Relaxed surfaces of ZnRuO4 (P2/c)

Miller indices refer to the conventional cell with roughly a = 4.5 Å, b = 5.7 Å, c = 5.0 Å, beta = 92.2°. A slab's termination, or an adsorbate's site, needn't be the most stable one. Unless it was free, the lattice is the bulk crystal's, which may come from another functional.

A (010) slab (32 O, 8 Ru and 8 Zn atoms), relaxed in r2SCAN:
48
Lattice="4.5746 0 0 -0.4059 10.0456 0 0 0 24.2604" pbc="T T F"
O 2.531 0.794 6.174
O 2.328 5.818 6.172
O 0.92 3.004 7.063
O 0.716 8.028 7.062
Ru 1.916 1.64 7.496
Ru 1.712 6.664 7.494
O 0.886 0.558 8.442
O 0.683 5.581 8.44
O 3.274 2.181 8.458
O 3.07 7.205 8.457
Zn -0.115 3.787 8.692
Zn -0.319 8.81 8.691
O 3.224 4.628 9.948
O 3.021 9.65 9.948
O 1.025 2.892 9.993
O 0.822 7.915 9.992
Zn 4.505 1.242 10.423
Zn 4.303 6.264 10.423
Ru 2.139 3.769 11.247
Ru 1.936 8.792 11.247
O 1.255 0.315 11.544
O 3.219 2.203 11.53
O 1.052 5.337 11.545
O 3.016 7.226 11.53
O 1.135 2.837 12.731
O 3.099 4.725 12.716
O 0.932 7.86 12.731
O 2.896 9.748 12.715
Ru 2.215 1.271 13.013
Ru 2.012 6.294 13.014
Zn -0.151 3.798 13.838
Zn -0.355 8.821 13.838
O 1.13 0.412 14.312
O 3.329 2.148 14.267
O 0.927 5.435 14.312
O 3.126 7.171 14.268
Zn 4.469 1.253 15.569
Zn 4.267 6.276 15.57
O 1.08 2.859 15.802
O 3.468 4.482 15.819
O 0.878 7.88 15.803
O 3.265 9.504 15.821
Ru 2.438 3.4 16.765
Ru 2.236 8.422 16.767
O 3.433 2.036 17.197
O 3.232 7.058 17.199
O 1.823 4.246 18.086
O 1.62 9.267 18.089

A (110) slab (48 O, 12 Ru and 12 Zn atoms), relaxed in r2SCAN with the first 28 atoms held:
72
Lattice="7.2002 0 0 -0.2829 10.0498 0 0 0 25.8961" pbc="T T F"
O 2.722 1.931 10.732
O 2.581 6.956 10.732
O 0.054 2.991 11.642
O -0.088 8.016 11.642
O 3.611 4.637 11.796
O 3.469 9.662 11.796
Zn 6.435 1.24 12.343
Zn 6.294 6.264 12.343
Ru 2.861 1.244 12.384
Ru 2.72 6.268 12.384
O 1.236 0.511 12.585
O 4.662 2.146 12.579
O 1.094 5.536 12.585
O 4.521 7.171 12.579
O 2.397 2.879 13.317
O 5.823 4.514 13.311
O 2.255 7.904 13.317
O 5.682 9.539 13.311
Ru 4.197 3.781 13.512
Ru 4.056 8.806 13.512
Zn 0.624 3.785 13.553
Zn 0.482 8.81 13.553
O 3.448 0.388 14.1
O 3.306 5.413 14.1
O 7.005 2.034 14.254
O 6.863 7.059 14.254
O 4.336 3.094 15.164
O 4.195 8.119 15.164
O 5.491 1.674 7.089
O 5.35 6.698 7.089
O 6.406 4.551 8.287
O 6.264 9.576 8.287
Ru 5.663 1.105 8.649
Ru 5.522 6.13 8.649
O 4.01 0.33 8.951
O 0.266 1.978 8.955
O 3.869 5.355 8.951
O 0.124 7.003 8.955
Zn 1.902 1.013 9.259
Zn 1.761 6.038 9.26
O 5.205 2.641 9.721
O 1.551 4.211 9.657
O 5.063 7.667 9.721
O 1.409 9.236 9.658
Ru 6.981 3.639 9.958
Ru 6.84 8.664 9.958
Zn 3.503 3.7 10.103
Zn 3.362 8.725 10.103
O 6.31 0.224 10.566
O 6.169 5.249 10.566
O 0.748 4.801 15.33
O 0.607 9.826 15.33
Zn 3.555 1.324 15.793
Zn 3.414 6.349 15.793
Ru 0.077 1.386 15.938
Ru -0.064 6.411 15.938
O 5.508 0.814 16.239
O 1.854 2.383 16.175
O 5.366 5.839 16.238
O 1.713 7.408 16.175
Zn 5.156 4.012 16.637
Zn 5.015 9.037 16.637
O 6.793 3.047 16.941
O 3.049 4.695 16.945
O 6.652 8.072 16.941
O 2.907 9.72 16.945
Ru 1.396 3.92 17.247
Ru 1.254 8.945 17.247
O 0.653 0.474 17.609
O 0.511 5.499 17.609
O 1.568 3.351 18.807
O 1.426 8.377 18.807

A (11-1) slab (64 O, 16 Ru and 16 Zn atoms), relaxed in r2SCAN:
96
Lattice="7.2002 0 0 -1.6476 12.1049 0 0 0 25.5162" pbc="T T F"
O 3.224 2.195 6.882
O 6.002 8.247 6.881
O 3.573 4.707 7.29
O -0.851 10.759 7.289
O 6.927 1.163 7.638
O 2.503 7.216 7.638
O 5.741 3.615 8.114
O 0.928 4.855 8.09
O 1.317 9.667 8.115
O 3.704 10.907 8.09
Ru 4.08 2.883 8.174
Ru -0.343 8.935 8.173
Zn 0.398 2.933 8.287
Zn 3.175 8.986 8.287
Ru 2.632 5.656 8.457
Ru 5.408 11.709 8.457
Zn 6.308 5.535 8.753
Zn 1.884 11.588 8.753
O 4.402 1.327 9.067
O -0.021 7.38 9.067
O 1.724 0.151 9.213
O 4.5 6.204 9.213
O 3.1 3.71 9.464
O -1.324 9.762 9.463
O 0.657 2.497 10.143
O 3.433 8.549 10.143
O 6.688 0.102 10.237
O 2.264 6.155 10.238
O -0.367 5.037 10.641
O 2.409 11.089 10.641
Ru 1.26 0.789 10.999
Ru 4.036 6.842 11
Zn 4.902 0.79 11.093
Zn 0.478 6.842 11.093
O 5.321 2.782 11.246
O 0.897 8.835 11.247
O 2.88 1.509 11.297
O 5.656 7.562 11.297
Zn 3.373 3.474 11.531
Zn -1.051 9.527 11.531
Ru -0.217 3.469 11.59
Ru 2.56 9.521 11.59
O 4.181 5.311 11.923
O -0.243 11.364 11.923
O 1.609 4.093 12.227
O 4.385 10.145 12.227
O 0.331 1.73 12.435
O 3.108 7.783 12.435
O 5.033 0.545 13.081
O 0.609 6.598 13.081
O 6.531 4.235 13.289
O 2.108 10.288 13.29
O 3.959 3.017 13.593
O -0.465 9.069 13.593
Ru 1.157 4.859 13.926
Ru 3.933 10.912 13.926
Zn 4.767 4.854 13.985
Zn 0.344 10.906 13.985
O 2.484 0.766 14.219
O 5.26 6.819 14.219
O 2.819 5.546 14.27
O 5.596 11.598 14.27
Zn 0.462 1.486 14.423
Zn 3.238 7.538 14.423
Ru 4.104 1.486 14.517
Ru -0.32 7.539 14.517
O 1.307 3.292 14.875
O 4.084 9.344 14.875
O 5.877 2.173 15.278
O 1.453 8.226 15.279
O 0.283 5.831 15.373
O 3.06 11.884 15.373
O 5.04 4.618 16.052
O 0.617 10.671 16.053
O 3.64 2.124 16.303
O -0.783 8.177 16.303
O 0.961 0.948 16.449
O 3.738 7.001 16.449
Zn 1.833 2.793 16.763
Zn 4.609 8.845 16.763
Ru 5.508 2.672 17.059
Ru 1.084 8.724 17.059
Zn 0.542 5.395 17.229
Zn 3.318 11.447 17.229
Ru 4.06 5.445 17.343
Ru -0.364 11.498 17.343
O 0.012 3.473 17.426
O 2.4 4.714 17.402
O 2.789 9.526 17.426
O 5.176 10.766 17.401
O 5.638 1.113 17.878
O 1.213 7.165 17.878
O 4.568 3.622 18.226
O 0.144 9.674 18.227
O 2.139 0.081 18.635
O 4.916 6.133 18.634

A (101) slab (64 O, 16 Ru and 16 Zn atoms), relaxed in r2SCAN:
96
Lattice="5.5456 0 0 -0.0618 13.8641 0 0 0 28.7218" pbc="T T F"
O 1.514 6.039 7.022
O 1.481 12.971 7.022
O 1.963 1.419 8.247
O 1.932 8.351 8.247
Ru 1.888 6.584 8.565
Ru 1.856 13.515 8.565
O 4.895 3.979 8.765
O 4.864 10.911 8.765
Zn 1.066 3.001 8.893
O 2.202 4.531 8.914
Zn 1.035 9.933 8.893
O 2.171 11.463 8.914
O 3.517 6.469 9.475
O 3.486 13.401 9.475
O 0.621 6.579 9.792
O 0.589 13.511 9.792
Ru 3.724 4.366 10.023
Ru 3.692 11.299 10.024
Zn 4.585 1.008 10.421
O 3.333 2.53 10.391
Zn 4.554 7.94 10.421
O 3.302 9.462 10.392
O 0.589 2.256 10.594
O 0.558 9.187 10.594
O 2.125 4.442 11.497
O 4.733 4.701 11.459
O 2.093 11.374 11.497
O 4.702 11.633 11.459
Ru 1.888 2.574 11.904
Zn 0.953 6.003 11.913
Ru 1.856 9.506 11.904
Zn 0.922 12.935 11.913
O 2.211 0.649 12.134
O 2.18 7.581 12.134
O 4.872 0.294 12.206
O 4.841 7.226 12.207
O 3.419 2.524 13.153
O 3.388 9.456 13.153
O 0.716 2.81 13.25
O 0.685 9.742 13.25
Ru 3.667 0.626 13.546
Zn 4.601 4.103 13.503
Ru 3.636 7.558 13.546
Zn 4.57 11.035 13.503
O 0.672 5.399 13.827
O 0.641 12.331 13.827
O 3.377 5.663 13.901
O 3.346 12.595 13.901
O 2.139 0.643 14.821
O 2.108 7.575 14.82
O 4.844 0.907 14.895
O 4.813 7.839 14.895
Zn 0.915 2.202 15.219
Ru 1.849 5.68 15.176
Zn 0.884 9.134 15.219
Ru 1.818 12.612 15.176
O 4.801 3.496 15.471
O 4.77 10.428 15.472
O 2.097 3.782 15.569
O 2.066 10.714 15.569
O 0.644 6.011 16.515
O 0.613 12.943 16.515
O 3.305 5.657 16.588
O 3.274 12.589 16.588
Zn 4.564 0.303 16.809
Ru 3.629 3.731 16.818
Zn 4.532 7.235 16.809
Ru 3.598 10.663 16.818
O 3.392 1.863 17.225
O 3.361 8.795 17.225
O 0.784 1.604 17.263
O 0.752 8.537 17.263
O 4.928 4.05 18.127
O 4.897 10.982 18.128
O 2.183 3.775 18.33
Zn 0.931 5.297 18.301
O 2.152 10.707 18.331
Zn 0.9 12.23 18.301
Ru 1.793 1.939 18.698
Ru 1.762 8.871 18.698
O 4.865 6.658 18.93
O 4.834 13.59 18.93
O 1.968 6.769 19.247
O 1.938 13.701 19.247
O 3.315 1.775 19.808
Zn 4.451 3.304 19.829
O 3.283 8.706 19.808
Zn 4.419 10.236 19.829
O 0.621 2.327 19.957
O 0.59 9.259 19.957
Ru 3.598 6.654 20.157
Ru 3.568 13.586 20.157
O 3.553 4.887 20.474
O 3.522 11.819 20.475
O 4.004 0.267 21.7
O 3.971 7.198 21.7
